Relaxed structures: P4/mmm NbRu(110) on Cc Cu2GeSe3(010)

6 cells of NbRu(110) on 2 of Cu2GeSe3(010), with [001] along [001]; the film is strained by +3.6% and −4.5% in the plane and +1.1% along its normal. The learned potential PET-MAD placed the film on the substrate, for up to three pairs of terminations. DFT then relaxed up to 6 Å on each side of the interface, with the rest of the substrate held and the rest of the film rigid, and the same atoms of each slab alone.

The interface (32 Cu, 16 Ge, 36 Nb, 36 Ru and 48 Se atoms), relaxed in r2SCAN+rVV10:
168
Lattice="2.2289 6.4211 0 -11.28 6.4211 0 0 0 48" pbc="T T F"
Se -6.938 7.263 6.564
Se -0.183 7.263 6.564
Se -4.689 3.983 6.659
Se -9.214 10.404 6.659
Ge -2.702 3.005 7.329
Ge -7.227 9.426 7.329
Cu -5.035 6.187 7.456
Cu 1.72 6.187 7.456
Cu -5.719 3.293 8.735
Cu 1.035 3.294 8.735
Cu -7.879 6.539 8.658
Cu -1.125 6.539 8.658
Se -1.231 4.112 8.767
Se -10.2 7.295 8.803
Se -3.446 7.295 8.803
Se -5.756 10.533 8.767
Ge -0.108 0.155 10.704
Cu -2.285 3.204 10.73
Se -4.568 4.075 10.728
Ge -4.633 6.576 10.704
Se -6.908 7.237 10.744
Se -0.153 7.237 10.744
Cu -6.81 9.626 10.73
Se -9.094 10.496 10.728
Se -1.282 4.036 12.731
Cu -7.916 6.421 12.741
Cu -1.162 6.421 12.741
Se -10.186 7.281 12.733
Se -3.432 7.281 12.733
Se -5.808 10.457 12.731
Ge -5.77 3.352 12.758
Ge 0.985 3.352 12.758
Cu -4.613 6.455 14.647
Cu 2.142 6.455 14.647
Cu -2.35 3.244 14.715
Se -4.586 4.075 14.675
Se -6.848 7.286 14.687
Se -0.094 7.286 14.687
Cu -6.876 9.665 14.715
Se -9.111 10.496 14.675
Cu 1.101 3.211 16.621
Se -1.169 4.07 16.629
Ge -8.033 6.562 16.605
Ge -1.278 6.562 16.605
Se -10.299 7.247 16.631
Se -3.545 7.247 16.631
Cu -3.425 9.632 16.621
Se -5.695 10.492 16.629
Ge -2.393 3.352 18.649
Se -4.659 4.036 18.623
Cu -4.539 6.421 18.633
Cu 2.215 6.421 18.633
Se -6.809 7.281 18.624
Se -0.055 7.281 18.624
Ge -6.918 9.773 18.649
Se -9.185 10.457 18.623
Cu -7.99 6.455 20.539
Cu -1.236 6.455 20.539
Cu 1.027 3.244 20.606
Se -1.208 4.075 20.566
Se -10.226 7.286 20.579
Se -3.471 7.286 20.579
Cu -3.498 9.665 20.606
Se -5.734 10.496 20.566
Ge -0.13 0.141 22.496
Cu -2.276 3.211 22.513
Se -4.546 4.07 22.521
Ge -4.655 6.562 22.496
Se -6.922 7.247 22.522
Se -0.168 7.247 22.522
Cu -6.802 9.632 22.513
Se -9.072 10.492 22.521
Cu -1.229 6.347 24.433
Ge 0.939 3.284 24.475
Se -1.313 3.997 24.534
Cu -7.973 6.415 24.475
Se -10.218 7.224 24.535
Se -3.422 7.306 24.524
Se -5.742 10.474 24.498
Ge -5.691 3.394 24.62
Cu 1.936 6.356 26.279
Se -9.041 10.402 26.303
Cu -4.648 6.599 26.441
Se -0.225 7.242 26.4
Se -6.913 7.292 26.416
Cu -6.748 9.644 26.443
Cu -2.439 3.193 26.477
Se -4.571 4.224 26.615
Cu -9.898 9.659 28.32
Se -3.951 7.764 28.475
Cu -4.154 2.962 28.602
Se -1.061 3.742 28.552
Se -10.835 6.401 28.583
Ge -0.603 7.063 28.737
Ge -7.588 7.17 28.672
Se -6.237 10.29 28.766
Nb -5.206 6.43 30.305
Nb -9.576 7.717 30.348
Nb -4.277 9.756 30.338
Nb -8.249 10.824 30.313
Nb -2.204 2.445 30.49
Nb -1.383 5.425 30.543
Ru -2.5 7.636 30.521
Ru 0.479 3.474 30.635
Ru -7.718 5.664 30.591
Ru 1.232 6.555 30.582
Ru -6.952 8.508 30.613
Ru -3.988 4.33 30.765
Ru -4.844 7.956 32.514
Nb -0.071 1.682 32.619
Ru -10.091 5.784 32.566
Nb -6.13 10.212 32.599
Nb -4.525 2.816 32.68
Nb 0.811 5.016 32.653
Nb -3.19 6.003 32.709
Nb -7.555 7.098 32.711
Ru -0.599 7.238 32.743
Ru -8.808 9.383 32.698
Ru -1.79 3.737 32.755
Ru -5.873 5.086 32.768
Nb -1.276 5.552 34.824
Nb -5.166 6.576 34.844
Nb -9.569 7.702 34.823
Ru -6.845 8.606 34.842
Nb -4.316 9.838 34.817
Nb -8.169 10.842 34.831
Nb -2.131 2.263 34.85
Ru 0.443 3.545 34.88
Ru -3.854 4.292 34.887
Ru -7.856 5.672 34.921
Ru 1.421 6.448 34.875
Ru -2.596 7.833 34.91
Nb -0.192 1.78 37.037
Nb -4.324 2.85 37.037
Ru -1.7 3.92 37.031
Ru -5.832 4.99 37.031
Nb 0.922 4.991 37.037
Ru -9.963 6.06 37.031
Nb -3.209 6.061 37.037
Nb -7.341 7.131 37.037
Ru -0.586 7.13 37.031
Ru -4.717 8.2 37.031
Ru -8.849 9.271 37.031
Nb -6.226 10.342 37.037
Ru 0.369 3.384 39.199
Ru -3.763 4.454 39.199
Ru -7.894 5.524 39.199
Ru 1.483 6.595 39.199
Ru -2.648 7.665 39.199
Ru -6.78 8.735 39.199
Nb -2.258 2.317 39.259
Nb -1.144 5.527 39.259
Nb -5.275 6.598 39.259
Nb -9.407 7.668 39.259
Nb -4.161 9.808 39.259
Nb -8.292 10.878 39.259
Ru -1.69 3.917 41.252
Ru -5.822 4.987 41.252
Ru -9.953 6.058 41.252
Ru -0.576 7.128 41.252
Ru -4.707 8.198 41.252
Ru -8.839 9.268 41.252
Nb -0.199 1.773 41.451
Nb -4.33 2.844 41.451
Nb 0.916 4.984 41.451
Nb -3.216 6.054 41.451
Nb -7.347 7.124 41.451
Nb -6.233 10.335 41.451

The strained slab of P4/mmm NbRu(110) alone (36 Nb and 36 Ru atoms), relaxed in r2SCAN+rVV10:
72
Lattice="2.2289 6.4211 0 -11.28 6.4211 0 0 0 25.6" pbc="T T F"
Nb -2.303 2.326 7.313
Nb -1.346 5.542 7.309
Nb -5.322 6.609 7.312
Nb -9.613 7.684 7.31
Nb -4.362 9.826 7.308
Nb -8.342 10.887 7.312
Ru -3.834 4.455 7.55
Ru 0.269 3.564 7.56
Ru -7.996 5.704 7.559
Ru 1.406 6.59 7.55
Ru -2.754 7.846 7.56
Ru -6.852 8.736 7.55
Nb -4.558 2.908 9.537
Nb 0.686 5.047 9.539
Ru -5.849 5.17 9.541
Nb -7.576 7.188 9.536
Ru -0.603 7.312 9.543
Ru -8.866 9.451 9.544
Nb -0.109 1.734 9.564
Ru -1.888 3.689 9.553
Ru -10.153 5.828 9.552
Nb -3.126 6.016 9.564
Ru -4.907 7.969 9.554
Nb -6.144 10.297 9.563
Nb -2.162 2.291 11.729
Ru 0.411 3.585 11.748
Ru -3.871 4.322 11.735
Nb -1.326 5.573 11.718
Ru -7.851 5.726 11.746
Ru 1.375 6.462 11.736
Nb -5.179 6.572 11.729
Nb -9.587 7.713 11.717
Ru -2.606 7.867 11.747
Ru -6.888 8.604 11.736
Nb -4.342 9.854 11.718
Nb -8.196 10.853 11.729
Nb -0.214 1.781 13.911
Nb -4.346 2.851 13.911
Ru -1.722 3.92 13.905
Ru -5.854 4.99 13.905
Nb 0.9 4.991 13.911
Ru -9.985 6.06 13.905
Nb -3.231 6.061 13.911
Nb -7.363 7.132 13.911
Ru -0.608 7.131 13.905
Ru -4.739 8.201 13.905
Ru -8.871 9.271 13.905
Nb -6.248 10.342 13.911
Nb -2.28 2.317 16.133
Ru 0.346 3.384 16.073
Ru -3.785 4.455 16.073
Ru -7.917 5.525 16.073
Nb -1.166 5.528 16.133
Nb -5.298 6.598 16.133
Ru 1.461 6.595 16.073
Nb -9.429 7.668 16.133
Ru -2.671 7.665 16.073
Ru -6.802 8.735 16.073
Nb -4.183 9.809 16.133
Nb -8.315 10.879 16.133
Ru -1.712 3.918 18.126
Ru -5.844 4.988 18.126
Ru -9.975 6.058 18.126
Ru -0.598 7.128 18.126
Ru -4.729 8.198 18.126
Ru -8.861 9.269 18.126
Nb -0.221 1.774 18.325
Nb -4.352 2.844 18.325
Nb 0.894 4.984 18.325
Nb -3.238 6.054 18.325
Nb -7.37 7.125 18.325
Nb -6.255 10.335 18.325
